Relaxed structures: I4/mmm In(110) on P4/mmm FeNi(001)

5 cells of In(110) on 9 of FeNi(001), with [1-13] along [100]; the film is strained by +1.3% and +0.4% in the plane and −1.5% along its normal. The learned potential PET-MAD placed the film on the substrate, for up to three pairs of terminations. DFT then relaxed up to 6 Å on each side of the interface, with the rest of the substrate held and the rest of the film rigid, and the same atoms of each slab alone.

The interface (Fe36In25Ni36), relaxed in r2SCAN+rVV10:
97
Lattice="7.4938 0 0 0 7.4938 0 0 0 38.4" pbc="T T F"
Ni 0 0 7.258
Ni 2.498 0 7.258
Ni 4.996 0 7.258
Ni 0 2.498 7.258
Ni 2.498 2.498 7.258
Ni 4.996 2.498 7.258
Ni 0 4.996 7.258
Ni 2.498 4.996 7.258
Ni 4.996 4.996 7.258
Fe 1.249 1.249 9.026
Fe 3.747 1.249 9.026
Fe 6.245 1.249 9.026
Fe 1.249 3.747 9.026
Fe 3.747 3.747 9.026
Fe 6.245 3.747 9.026
Fe 1.249 6.245 9.026
Fe 3.747 6.245 9.026
Fe 6.245 6.245 9.026
Ni 0 0 10.793
Ni 2.498 0 10.793
Ni 4.996 0 10.793
Ni 0 2.498 10.793
Ni 2.498 2.498 10.793
Ni 4.996 2.498 10.793
Ni 0 4.996 10.793
Ni 2.498 4.996 10.793
Ni 4.996 4.996 10.793
Fe 1.249 1.249 12.561
Fe 3.747 1.249 12.561
Fe 6.245 1.249 12.561
Fe 1.249 3.747 12.561
Fe 3.747 3.747 12.561
Fe 6.245 3.747 12.561
Fe 1.249 6.245 12.561
Fe 3.747 6.245 12.561
Fe 6.245 6.245 12.561
Ni 0 0 14.329
Ni 2.498 0 14.329
Ni 4.996 0 14.329
Ni 0 2.498 14.329
Ni 2.498 2.498 14.329
Ni 4.996 2.498 14.329
Ni 0 4.996 14.329
Ni 2.498 4.996 14.329
Ni 4.996 4.996 14.329
Fe 1.249 1.249 16.093
Fe 3.741 1.25 16.087
Fe 6.252 1.248 16.087
Fe 1.248 3.74 16.087
Fe 3.74 3.74 16.086
Fe 6.252 3.74 16.086
Fe 1.249 6.251 16.087
Fe 3.74 6.252 16.086
Fe 6.252 6.252 16.086
Ni 4.996 4.995 17.825
Ni 0.006 0.001 17.88
Ni 2.497 0.007 17.879
Ni 5 0.011 17.857
Ni 0.001 2.491 17.882
Ni 2.49 2.497 17.88
Ni 4.993 2.488 17.858
Ni 0.01 4.991 17.857
Ni 2.487 4.999 17.858
Fe 6.251 1.231 19.638
Fe 3.74 1.267 19.627
Fe 1.23 3.74 19.634
Fe 3.753 3.779 19.565
Fe 6.213 3.753 19.566
Fe 1.265 6.25 19.63
Fe 3.78 6.24 19.564
Fe 6.239 6.211 19.563
Fe 1.249 1.246 19.666
In 7.183 2.704 21.837
In 2.705 2.799 21.822
In 4.979 5.01 21.794
In 7.301 7.176 21.831
In 2.807 7.301 21.819
In 7.28 4.623 24.192
In 1.28 1.385 24.323
In 4.466 2.92 24.262
In 2.755 5.715 24.336
In 5.569 7.462 24.269
In 3.518 0.619 26.707
In 6.515 2.118 26.707
In 2.019 3.617 26.707
In 5.017 5.115 26.707
In 0.52 6.614 26.707
In 1.271 1.363 29.006
In 4.268 2.862 29.006
In 7.266 4.361 29.006
In 2.769 5.859 29.006
In 5.767 7.358 29.006
In 3.519 0.618 31.307
In 6.517 2.117 31.307
In 2.02 3.615 31.307
In 5.018 5.114 31.307
In 0.521 6.613 31.307

The strained slab of I4/mmm In(110) alone (In25), relaxed in r2SCAN+rVV10:
25
Lattice="7.4938 0 0 0 7.4938 0 0 0 22.4" pbc="T T F"
In 3.513 0.622 6.409
In 6.51 2.121 6.409
In 2.014 3.62 6.409
In 5.011 5.119 6.409
In 0.515 6.617 6.409
In 1.264 1.371 8.816
In 4.262 2.87 8.816
In 7.26 4.368 8.816
In 2.763 5.867 8.816
In 5.761 7.366 8.816
In 3.513 0.622 11.208
In 6.51 2.121 11.208
In 2.014 3.62 11.208
In 5.012 5.119 11.208
In 0.515 6.617 11.208
In 1.266 1.366 13.508
In 4.263 2.865 13.508
In 7.261 4.364 13.508
In 2.765 5.862 13.508
In 5.762 7.361 13.508
In 3.514 0.621 15.808
In 6.512 2.12 15.808
In 2.015 3.618 15.808
In 5.013 5.117 15.808
In 0.517 6.616 15.808

The interface (Fe36In25Ni36), relaxed in r2SCAN+rVV10:
97
Lattice="7.4938 0 0 0 7.4938 0 0 0 38.4" pbc="T T F"
Fe 1.249 1.249 7.359
Fe 3.747 1.249 7.359
Fe 6.245 1.249 7.359
Fe 1.249 3.747 7.359
Fe 3.747 3.747 7.359
Fe 6.245 3.747 7.359
Fe 1.249 6.245 7.359
Fe 3.747 6.245 7.359
Fe 6.245 6.245 7.359
Ni 0 0 9.127
Ni 2.498 0 9.127
Ni 4.996 0 9.127
Ni 0 2.498 9.127
Ni 2.498 2.498 9.127
Ni 4.996 2.498 9.127
Ni 0 4.996 9.127
Ni 2.498 4.996 9.127
Ni 4.996 4.996 9.127
Fe 1.249 1.249 10.895
Fe 3.747 1.249 10.895
Fe 6.245 1.249 10.895
Fe 1.249 3.747 10.895
Fe 3.747 3.747 10.895
Fe 6.245 3.747 10.895
Fe 1.249 6.245 10.895
Fe 3.747 6.245 10.895
Fe 6.245 6.245 10.895
Ni 0 0 12.663
Ni 2.498 0 12.663
Ni 4.996 0 12.663
Ni 0 2.498 12.663
Ni 2.498 2.498 12.663
Ni 4.996 2.498 12.663
Ni 0 4.996 12.663
Ni 2.498 4.996 12.663
Ni 4.996 4.996 12.663
Fe 1.249 1.249 14.431
Fe 3.747 1.249 14.431
Fe 6.245 1.249 14.431
Fe 1.249 3.747 14.431
Fe 3.747 3.747 14.431
Fe 6.245 3.747 14.431
Fe 1.249 6.245 14.431
Fe 3.747 6.245 14.431
Fe 6.245 6.245 14.431
Ni 2.5 0 16.194
Ni 2.502 2.503 16.19
Ni 4.997 2.502 16.194
Ni 7.49 2.5 16.189
Ni 2.498 4.995 16.196
Ni 4.998 4.991 16.201
Ni 7.487 4.993 16.194
Ni 4.997 7.493 16.197
Ni 7.489 7.489 16.188
Fe 1.253 1.247 17.92
Fe 6.243 1.249 17.949
Fe 1.244 3.75 17.949
Fe 1.218 6.243 17.949
Fe 3.755 6.239 17.943
Fe 3.752 1.278 17.953
Fe 3.753 3.738 17.974
Fe 6.245 3.74 17.981
Fe 6.25 6.23 17.971
Ni 2.482 0.024 19.637
Ni 0.049 2.444 19.633
Ni 2.472 5.017 19.645
Ni 4.989 0.01 19.655
Ni 7.493 0.012 19.723
Ni 2.467 2.503 19.733
Ni 4.992 4.994 19.741
Ni 5.019 2.492 19.793
Ni 7.489 4.961 19.793
In 3.72 1.047 21.676
In 3.526 4.02 21.7
In 1.484 6.316 21.674
In 5.992 6.395 21.718
In 6.616 3.291 21.807
In 1.543 2.392 23.661
In 6.203 0.92 24.063
In 0.19 5.316 24.255
In 3.122 7.02 24.3
In 4.678 3.926 24.422
In 0.949 0.168 26.606
In 3.946 1.667 26.606
In 6.944 3.166 26.606
In 2.447 4.665 26.606
In 5.445 6.163 26.606
In 6.195 0.912 28.906
In 1.699 2.411 28.906
In 4.697 3.91 28.906
In 0.2 5.409 28.906
In 3.198 6.907 28.906
In 0.95 0.167 31.206
In 3.947 1.666 31.206
In 6.945 3.165 31.206
In 2.449 4.663 31.206
In 5.446 6.162 31.206
